Relaxed point defects in W2SiB (Cmcm)

Each is one defect in a periodic cell, named by the atoms that it adds and removes. Nearby atoms may have rearranged, and its site needn't be the most stable one. Unless it was free, the lattice is the bulk crystal's, which may come from another functional.

One interstitial H atom (B4HSi4W8), relaxed in r2SCAN with the lattice free:
17
Lattice="1.5816 -10.0656 0 1.5803 10.0654 3.0988 -3.1607 -20.1308 0" pbc="T T T"
Si -1.587 -24.436 0.782
W -1.58 -21.4 0.782
B 0.007 -19.676 0.782
H -1.58 -17.874 0.782
W 0.048 -17.034 0.782
Si 0.008 -14.37 0.782
W 0.002 -11.349 0.781
B 1.576 -9.61 0.781
W 1.535 -6.968 0.781
W -1.58 -13.12 2.327
B -1.58 -10.625 2.33
W 0.001 -8.887 2.293
Si 0.001 -5.69 2.343
W 0 -3.054 2.335
B 0 -0.56 2.331
Si 1.581 4.376 2.319
W 1.582 1.178 2.368
